Relaxed structures: amorphous Zr73Ta20Fe7

A learned potential made each cell by melting and quenching, and DFT then relaxed it at 0 K.

A cell of the glass, with its volume free (7 Fe, 20 Ta and 73 Zr atoms), relaxed in r2SCAN:
100
Lattice="12.8757 0 0 0 12.8757 0 0 0 12.8757" pbc="T T T"
Zr 1.888 5.591 0.129
Zr 9.349 6.286 0.121
Ta 2.644 12.561 0.141
Zr 1.193 2.397 0.461
Ta 1.047 10.259 0.494
Zr 11.89 7.796 0.738
Zr 7.667 1.676 0.817
Zr 5.417 12.539 0.893
Zr 11.182 11.062 1.114
Zr 10.911 1.398 1.488
Zr 12.132 4.507 1.484
Ta 8.44 11.909 1.538
Zr 5.746 4.499 1.589
Zr 8.957 3.913 1.741
Zr 4.355 7.23 1.654
Zr 6.44 9.713 1.722
Ta 1.777 7.976 1.837
Ta 3.442 10.547 2.228
Zr 2.894 4.329 2.32
Zr 7.349 6.731 2.374
Zr 9.381 9.082 2.545
Zr 0.591 12.59 2.529
Zr 3.173 1.064 2.782
Fe 0.674 2.841 3.253
Zr 10.578 6.615 3.368
Zr 12.848 9.498 3.36
Zr 5.718 2.298 3.601
Zr 8.731 1.289 3.682
Ta 5.537 12.087 3.748
Zr 0.661 5.872 3.832
Ta 10.635 11.834 3.755
Ta 10.795 3.772 3.9
Ta 8.016 10.976 4.237
Zr 5.278 9.143 4.331
Zr 11.826 1.339 4.636
Zr 7.917 4.373 4.618
Zr 5.202 5.778 4.593
Zr 2.834 7.766 4.703
Zr 2.608 11.19 4.71
Zr 2.942 3.457 4.97
Zr 8.022 7.704 5.078
Fe 1.541 1.055 5.338
Zr 10.477 9.429 5.45
Ta 4.068 0.857 5.729
Zr 0.01 11.455 5.789
Zr 7.004 0.654 5.973
Zr 0.019 3.994 6.141
Zr 0.366 8.013 6.082
Zr 10.518 5.931 6.176
Zr 9.545 2.733 6.511
Ta 4.979 11.182 6.475
Zr 10.033 12.311 6.636
Fe 2.99 9.646 6.688
Zr 5.467 3.435 6.777
Zr 2.712 5.564 7.149
Zr 5.172 7.89 7.099
Zr 7.575 10.146 7.052
Zr 7.634 5.807 7.269
Zr 12.655 1.367 7.531
Zr 2.375 12.1 7.844
Zr 2.663 2.5 7.851
Zr 9.792 8.119 8.043
Fe 7.921 0.429 8.223
Ta 5.114 0.635 8.345
Zr 12.569 9.774 8.332
Zr 2.387 8.124 8.526
Fe 0.571 3.933 8.649
Zr 10.858 4.166 8.749
Zr 12.716 6.527 8.708
Ta 7.467 3.102 8.883
Fe 6.666 11.563 9.053
Zr 10.015 1.192 9.242
Zr 5.503 5.506 9.233
Zr 4.654 10.005 9.296
Ta 12.53 12.433 9.443
Zr 9.297 10.936 9.504
Zr 7.273 8.392 9.667
Ta 4.867 2.769 9.983
Zr 8.794 5.729 10.044
Zr 2.314 4.533 10.308
Ta 2.124 1.168 10.452
Zr 1.878 10.906 10.551
Zr 12.507 2.443 10.677
Zr 7.195 0.889 10.826
Ta 10.729 7.657 10.796
Ta 4.415 12.568 10.859
Zr 3.904 7.26 10.972
Zr 11.799 10.22 11.173
Zr 1.008 7.94 11.372
Zr 12.021 5.31 11.492
Zr 9.706 2.926 11.746
Zr 6.892 10.947 11.711
Zr 6.898 4.11 11.754
Ta 9.907 12.609 11.882
Fe 4.389 4.939 12.123
Zr 6.488 7.288 12.347
Ta 12.771 12.843 12.286
Zr 9.028 9.408 12.375
Zr 3.981 9.825 12.52
Zr 4.12 2.318 12.709

A cell of the glass, with its volume free (7 Fe, 20 Ta and 73 Zr atoms), relaxed in r2SCAN:
100
Lattice="12.8809 0 0 0 12.8809 0 0 0 12.8809" pbc="T T T"
Zr 3.597 11.443 0.039
Ta 3.482 2.7 0.205
Zr 0.756 5.493 0.157
Zr 6.988 10.563 0.221
Zr 10.317 1.726 0.46
Zr 7.693 2.759 1.093
Ta 9.859 11.473 1.07
Zr 12.281 8.704 1.334
Fe 3.984 9.005 1.288
Zr 6.336 7.962 1.411
Ta 12.47 12.688 1.358
Zr 5.62 4.684 1.491
Ta 9.416 8.602 1.489
Zr 10.774 6.021 1.557
Ta 2.204 0.774 1.75
Ta 7.516 0.023 1.769
Zr 0.192 2.885 1.996
Ta 2.112 7.525 2.21
Zr 2.667 4.55 2.278
Zr 1.677 10.606 2.289
Zr 4.989 1.521 2.57
Zr 5.096 11.05 2.663
Zr 10.459 3.529 2.918
Zr 8.025 5.884 3.194
Zr 10.061 0.449 3.285
Ta 12.86 5.834 3.304
Zr 8.225 10.607 3.389
Ta 11.357 10.645 3.359
Zr 4.825 6.705 3.592
Ta 0.178 0.662 3.92
Ta 10.417 7.917 4.036
Fe 6.67 0.196 4.07
Zr 8.068 2.671 4.272
Zr 2.547 2.551 4.392
Zr 5.349 3.874 4.42
Zr 0.432 8.675 4.461
Zr 3.482 9.273 4.567
Fe 0.86 11.294 4.674
Zr 3.22 12.643 4.699
Zr 6.785 8.404 4.802
Zr 2.281 6.081 4.976
Ta 10.234 4.912 5.11
Fe 9.919 10.15 5.29
Zr 0.124 3.687 5.503
Ta 10.605 2.119 5.685
Zr 5.742 11.254 5.684
Zr 8.622 12.871 5.977
Zr 6.953 5.691 6.147
Zr 11.595 12.077 6.055
Zr 5.676 1.508 6.21
Fe 4.072 4.89 6.336
Zr 12.472 6.384 6.416
Zr 0.998 0.957 6.655
Ta 4.487 7.296 6.678
Zr 9.454 6.944 6.843
Zr 1.865 10.772 6.884
Zr 11.598 9.263 7.004
Zr 8.106 9.727 7.102
Zr 8.222 3.042 7.363
Zr 3.288 2.656 7.585
Zr 1.708 8.066 7.666
Ta 2.08 5.13 7.8
Zr 3.89 12.62 8.011
Zr 10.957 4.368 8.102
Zr 4.785 9.797 8.25
Zr 7.207 12.645 8.41
Zr 10.531 1.366 8.549
Zr 5.463 4.717 8.51
Zr 6.674 7.558 8.824
Zr 10.077 11.37 8.799
Fe 11.357 6.865 8.923
Zr 0.456 2.804 9.111
Zr 0.286 12.296 9.095
Ta 9.672 8.514 9.333
Zr 5.648 1.817 9.514
Zr 8.606 5.527 9.714
Zr 3.583 7.168 9.753
Zr 12.676 9.255 9.885
Zr 0.583 5.979 10.012
Ta 7.499 10.213 10.012
Ta 2.709 10.442 10.124
Zr 3.015 4.016 10.552
Ta 5.296 11.744 10.596
Zr 2.866 0.726 10.734
Zr 8.649 2.705 10.706
Zr 11.304 0.324 11.242
Fe 5.909 6.54 11.256
Zr 11.244 4.11 11.356
Zr 8.328 12.726 11.392
Zr 5.973 4.02 11.492
Ta 4.978 9.015 11.484
Zr 11.057 7.151 11.648
Zr 10.341 10.174 11.681
Zr 8.025 8.008 11.787
Zr 0.66 11.38 12.042
Zr 0.762 2.11 12.142
Zr 1.891 8.612 12.215
Zr 5.662 0.862 12.544
Zr 8.468 5.27 12.779
Zr 3.818 6.39 12.811

A cell of the glass, with its volume free (7 Fe, 20 Ta and 73 Zr atoms), relaxed in r2SCAN:
100
Lattice="12.894 0 0 0 12.894 0 0 0 12.894" pbc="T T T"
Zr 3.64 11.29 0.523
Ta 2.265 1.202 0.621
Ta 8.634 8.932 0.844
Zr 9.574 11.613 0.757
Zr 7.54 6.007 0.888
Zr 0.539 11.793 0.915
Zr 5.271 8.008 0.982
Zr 10.099 4.047 1.066
Ta 11.091 0.948 1.36
Zr 5.142 1.008 1.434
Zr 12.887 6.5 1.45
Ta 5.409 3.964 1.499
Zr 2.092 8.664 1.454
Zr 11.699 9.377 1.459
Zr 3.125 5.828 1.561
Zr 8.097 1.604 1.945
Zr 0.175 3.461 1.923
Zr 6.939 11.245 2.207
Fe 0.427 1.098 2.401
Ta 10.028 7.087 2.637
Zr 3.127 2.872 2.931
Fe 9.473 9.605 3.114
Zr 4.583 9.923 3.307
Zr 2.59 12.669 3.325
Zr 7.274 8.095 3.354
Zr 8.329 4.706 3.511
Zr 12.083 11.878 3.642
Zr 5.311 5.813 3.653
Ta 1.371 5.367 3.813
Zr 10.419 2.136 3.887
Ta 1.526 10.143 3.868
Zr 9.153 12.22 3.873
Zr 12.477 7.947 4.131
Zr 6.099 2.845 4.228
Zr 5.761 12.89 4.408
Zr 2.966 7.653 4.537
Zr 11.435 4.965 4.551
Zr 0.594 2.257 4.705
Zr 7.135 10.36 5.343
Zr 9.092 6.928 5.513
Zr 10.4 9.833 5.527
Ta 3.32 1.361 5.646
Zr 3.517 4.249 5.578
Fe 9.191 4.004 5.734
Zr 3.54 10.508 5.892
Zr 8.108 1.635 6.222
Zr 5.785 7.974 6.196
Zr 6.645 4.886 6.315
Zr 10.875 12.805 6.272
Zr 1.204 12.503 6.445
Zr 1.173 6.162 6.493
Zr 0.628 9.626 6.623
Ta 11.072 2.688 6.738
Fe 4.267 6.192 6.77
Zr 11.469 7.583 7.24
Zr 5.164 12.259 7.237
Fe 11.65 4.97 7.259
Zr 1.266 2.993 7.448
Ta 8.342 11.669 7.411
Zr 5.204 2.36 7.508
Zr 9.104 4.869 8.053
Zr 8.547 8.683 8.066
Zr 3.32 7.735 8.323
Zr 10.977 10.658 8.502
Ta 2.924 0.716 8.773
Ta 2.73 10.649 8.788
Zr 12.684 0.796 8.94
Zr 9.449 1.008 8.9
Zr 6.286 6.432 8.909
Zr 5.962 9.794 8.886
Zr 3.617 4.572 9.002
Ta 6.568 0.472 9.33
Zr 0.671 5.472 9.281
Zr 0.495 8.499 9.427
Fe 0.489 11.268 9.387
Zr 11.318 3.425 9.621
Zr 7.07 3.237 9.711
Zr 10.671 6.64 9.872
Ta 1.613 2.685 10.348
Zr 8.54 11.21 10.327
Ta 4.553 11.868 10.566
Zr 7.66 7.809 11.143
Zr 4.144 8.938 11.105
Ta 1.764 12.653 11.097
Zr 4.489 1.873 11.167
Ta 8.791 4.913 11.262
Zr 10.658 9.346 11.357
Zr 11.526 12.208 11.381
Zr 5.298 5.474 11.635
Zr 2.223 6.682 11.597
Zr 9.702 1.899 11.772
Fe 12.671 7.491 11.842
Zr 1.15 9.834 11.781
Zr 12.331 4.775 11.944
Zr 7.121 0.302 12.144
Ta 12.716 1.815 12.247
Zr 6.447 10.34 12.334
Ta 7.057 3.141 12.576
Zr 2.747 3.83 12.656
Ta 10.245 6.881 12.76

A cell of the glass, with its volume free (7 Fe, 20 Ta and 73 Zr atoms), relaxed in r2SCAN:
100
Lattice="12.8891 0 0 0 12.8891 0 0 0 12.8891" pbc="T T T"
Ta 9.911 9.303 0.048
Ta 6.609 5.825 0.176
Ta 3.217 0.852 0.382
Zr 7.191 10.912 0.379
Zr 10.432 12.293 0.416
Zr 12.619 10.038 0.467
Zr 10.437 2.407 0.762
Zr 0.707 12.57 0.784
Zr 7.251 3.188 1.099
Ta 5.835 0.694 1.269
Ta 3.996 11.251 1.277
Ta 7.283 8.225 1.594
Zr 1.439 5.692 1.722
Fe 9.633 7.348 1.819
Zr 0.882 2.64 1.903
Zr 4.144 3.479 1.932
Zr 4.46 6.625 2.033
Ta 11.397 4.963 2.094
Fe 4.928 9.121 2.126
Zr 1.964 9.115 2.461
Zr 9.279 10.29 2.523
Zr 8.602 0.446 2.742
Zr 11.817 8.061 2.742
Zr 8.11 5.493 2.805
Zr 6.493 11.226 3.249
Zr 3.931 0.88 3.424
Zr 11.634 1.034 3.372
Zr 1.575 12.066 3.448
Zr 11.821 10.995 3.61
Zr 6.733 2.437 4.081
Zr 9.771 3.216 4.053
Fe 12.844 3.912 4.052
Ta 2.539 4.51 4.288
Zr 3.976 10.543 4.294
Zr 6.047 8.255 4.358
Zr 8.925 8.123 4.51
Ta 3.406 7.369 4.637
Zr 5.418 5.147 4.733
Zr 10.808 5.758 4.733
Zr 0.732 6.872 4.724
Ta 1.33 1.908 4.85
Ta 1.211 9.945 5.42
Zr 8.857 11.189 5.407
Zr 6.162 0.223 5.863
Zr 11.401 9.187 5.886
Fe 12.03 2.386 5.98
Zr 8.156 5.429 5.963
Ta 12.674 12.599 6.005
Zr 9.681 1.01 6.1
Zr 2.883 12.535 6.103
Zr 4.222 2.7 6.168
Ta 6.069 10.323 6.488
Zr 0.418 4.45 6.699
Ta 3.459 9.103 6.837
Zr 3.249 5.64 7.07
Zr 5.862 7.266 7.12
Zr 7.239 2.85 7.205
Zr 10.705 6.847 7.395
Zr 8.521 8.975 7.541
Zr 10.252 3.776 7.627
Zr 0.922 7.624 7.643
Zr 1.707 1.76 7.724
Fe 5.71 4.715 7.82
Zr 10.628 11.483 8.109
Zr 1.122 11.014 8.312
Zr 7.345 11.967 8.333
Ta 11.828 1.223 8.418
Fe 12.115 9.349 8.358
Zr 4.132 11.448 8.638
Ta 9.037 1.248 8.999
Zr 8.344 6.075 8.992
Zr 5.447 1.425 9.076
Zr 3.734 3.823 9.495
Zr 6.17 9.396 9.453
Zr 0.217 3.6 9.58
Zr 3.201 8.386 9.645
Zr 5.503 6.412 10.016
Zr 10.359 8.684 10.006
Zr 11.187 5.849 10.121
Zr 2.672 0.74 10.362
Zr 7.232 3.836 10.532
Zr 1.467 6.017 10.524
Ta 0.381 8.747 10.451
Ta 10.29 3.083 10.631
Zr 8.799 11.159 10.695
Zr 12.124 11.505 10.757
Fe 10.364 0.468 10.875
Zr 5.326 12.19 11.334
Zr 12.745 1.496 11.547
Zr 7.947 7.938 11.577
Zr 2.409 10.875 11.56
Zr 7.865 1.091 11.833
Ta 5.081 2.43 11.956
Zr 4.074 5.377 12.228
Zr 2.17 3.409 12.256
Ta 12.204 4.28 12.444
Zr 5.093 8.773 12.369
Zr 9.411 5.43 12.676
Zr 2.289 7.956 12.664
Zr 12.089 7.12 12.773

A cell of the glass, with its volume free (7 Fe, 20 Ta and 73 Zr atoms), relaxed in r2SCAN:
100
Lattice="12.8755 0 0 0 12.8755 0 0 0 12.8755" pbc="T T T"
Zr 12.398 2.111 0.095
Zr 2.815 6.562 0.101
Zr 9.166 1.847 0.155
Ta 2.396 3.575 0.375
Zr 5.334 4.744 0.498
Zr 4.821 1.65 0.854
Zr 8.995 10.204 0.913
Zr 11.99 9.87 1.132
Zr 5.555 10.747 1.132
Zr 7.856 6.635 1.193
Zr 2.741 12.004 1.314
Zr 10.3 4.746 1.39
Fe 10.103 12.532 1.448
Zr 4.993 7.763 1.619
Zr 2.261 9.126 1.56
Ta 0.051 7.027 1.925
Zr 7.639 0.081 2.127
Zr 7.432 3.343 2.057
Fe 1.906 5.135 2.315
Zr 12.58 12.414 2.346
Zr 1.938 1.649 2.67
Zr 10.488 1.967 2.694
Zr 12.761 3.845 2.735
Ta 10.318 8.07 2.778
Zr 4.087 3.672 3.002
Zr 7.267 8.943 3.114
Zr 4.603 0.086 3.532
Zr 6.431 5.782 3.537
Zr 10.018 10.838 3.644
Zr 2.764 6.976 3.821
Zr 0.373 9.317 3.931
Zr 4.29 9.947 3.96
Zr 9.46 5.792 4.155
Fe 8.694 3.231 4.358
Ta 2.009 12.034 4.427
Ta 7.058 11.458 4.577
Zr 12.53 6.239 4.714
Zr 6.443 1.997 4.751
Zr 9.464 0.624 4.854
Zr 12.787 1.133 5.022
Ta 1.502 3.955 5.062
Fe 10.878 8.419 5.263
Zr 11.009 3.459 5.583
Zr 4.294 4.566 5.599
Zr 5.394 7.42 5.703
Zr 8.404 8.415 5.745
Ta 2.85 1.686 5.786
Zr 11.863 11.015 6.048
Zr 7.491 4.645 6.266
Fe 6.755 0.059 6.425
Zr 2.563 9.753 6.444
Ta 4.264 12.331 6.493
Zr 2.591 6.679 6.875
Zr 5.889 10.084 6.902
Ta 8.707 11.427 6.852
Zr 12.776 8.19 7.012
Ta 1.336 12.414 7.206
Zr 10.136 6.102 7.282
Ta 11.062 0.477 7.426
Zr 8.42 1.776 7.37
Fe 0.642 2.166 7.488
Zr 0.198 4.991 7.639
Zr 5.417 2.412 7.706
Ta 2.753 3.753 7.926
Ta 7.223 7.008 8.07
Ta 10.127 9.002 8.071
Ta 5.015 5.378 8.276
Zr 10.91 3.232 8.461
Zr 6.42 12.55 8.91
Zr 4.685 8.303 9.032
Zr 12.579 10.487 9.032
Ta 3.423 11.143 9.013
Zr 3.026 1.061 9.082
Zr 7.737 4.19 9.277
Zr 7.651 9.654 9.289
Ta 9.799 11.755 9.309
Zr 1.91 8.738 9.454
Zr 12.075 7.007 9.728
Zr 12.758 0.696 9.769
Zr 2.507 5.943 10.006
Zr 9.621 1.595 10.291
Zr 0.974 3.344 10.318
Zr 8.989 6.883 10.306
Fe 5.549 10.427 10.483
Zr 4.143 3.414 10.691
Zr 5.81 6.237 10.926
Zr 10.396 9.57 10.989
Zr 10.833 4.41 11.118
Zr 6.658 2.008 11.196
Zr 1.423 11.337 11.425
Zr 4.543 12.432 11.566
Zr 7.811 12.009 11.708
Ta 3.739 9.374 11.875
Ta 2.174 1.218 12.034
Zr 0.501 8.459 11.978
Zr 11.236 12.205 12.033
Ta 8.106 4.56 12.126
Zr 6.871 8.782 12.097
Zr 0.096 5.262 12.617
Zr 10.592 7.294 12.815

A cell of the glass, with its volume free (7 Fe, 20 Ta and 73 Zr atoms), relaxed in r2SCAN:
100
Lattice="12.8885 0 0 0 12.8885 0 0 0 12.8885" pbc="T T T"
Ta 9.639 3.103 0.096
Fe 9.377 5.397 0.1
Zr 12.568 2.064 0.343
Ta 4.793 2.235 0.318
Ta 7.559 10.739 0.459
Zr 2.5 4.114 0.837
Zr 7.292 7.5 0.821
Zr 10.093 0.181 0.878
Zr 10.209 9.861 0.994
Zr 5.387 12.503 1.326
Zr 2.379 0.707 1.379
Zr 3.866 7.379 1.592
Zr 0.426 9.611 1.572
Zr 0.703 6.5 1.668
Ta 10.539 6.953 1.883
Ta 5.346 4.639 2.003
Zr 3.07 10.562 2.056
Zr 7.342 2.332 2.268
Zr 11.128 4.146 2.472
Zr 12.682 12.584 2.489
Zr 8.208 5.208 2.617
Zr 5.957 9.681 2.693
Zr 7.906 12.246 3.033
Zr 0.894 2.941 3.088
Zr 4.127 2.226 3.309
Fe 1.577 8.045 3.388
Ta 8.729 8.509 3.356
Zr 10.34 1.303 3.577
Zr 3.197 5.583 3.779
Zr 5.938 6.906 3.878
Zr 10.428 11.175 3.903
Zr 11.907 8.502 4.133
Ta 3.599 8.797 4.289
Zr 1.161 10.677 4.462
Zr 4.352 11.791 4.495
Zr 1.87 0.681 4.672
Zr 0.182 5.76 4.683
Zr 9.98 6.166 4.835
Ta 6.513 0.914 4.95
Zr 5.995 3.92 4.951
Zr 8.917 2.992 5.237
Zr 7.016 10.371 5.352
Zr 12.142 3.104 5.589
Zr 2.424 3.508 5.788
Zr 11.889 0.018 5.949
Zr 7.675 7.532 6.088
Zr 9.818 9.559 6.225
Ta 8.784 12.608 6.307
Zr 1.645 8.053 6.371
Zr 4.274 5.865 6.69
Zr 4.143 1.433 6.786
Fe 11.811 7.607 6.935
Zr 4.582 9.05 6.91
Zr 12.485 10.233 7.137
Zr 2.358 11.382 7.131
Ta 7.274 1.915 7.353
Zr 10.993 5.096 7.445
Zr 7.866 4.867 7.643
Fe 5.474 3.582 7.678
Zr 1.175 5.416 7.703
Zr 5.788 12.104 7.705
Zr 1.016 1.501 7.767
Zr 10.341 2.019 7.898
Fe 10.409 12.071 8.222
Zr 7.903 10.171 8.329
Ta 9.361 7.336 8.57
Zr 6.219 7.386 8.6
Zr 2.994 3.468 8.891
Ta 3.343 7.025 9.107
Ta 8.24 0.158 9.306
Zr 1.386 9.32 9.334
Ta 3.272 12.712 9.365
Zr 0.058 12.269 9.534
Zr 12.281 6.876 9.631
Zr 10.821 9.735 9.571
Ta 5.381 4.839 9.664
Zr 12.698 3.502 9.825
Zr 4.317 9.806 9.831
Zr 5.491 1.712 9.943
Zr 8.206 3.008 10.062
Ta 10.141 4.848 10.248
Ta 7.717 6.157 10.663
Zr 10.71 1.269 10.868
Ta 6.152 11.7 10.91
Zr 1.925 5.476 11.046
Zr 7.503 9.084 10.982
Zr 2.061 1.725 11.235
Ta 9.377 11.491 11.354
Fe 4.276 0.304 11.746
Fe 4.065 3.957 11.656
Zr 4.95 6.766 11.683
Zr 9.918 7.551 11.757
Zr 12.449 8.74 11.977
Zr 2.532 11.353 11.983
Zr 2.42 8.341 12.095
Zr 7.558 0.924 12.321
Zr 12.379 11.814 12.393
Zr 6.829 4.28 12.544
Zr 12.013 5.116 12.492
Ta 5.084 9.633 12.704
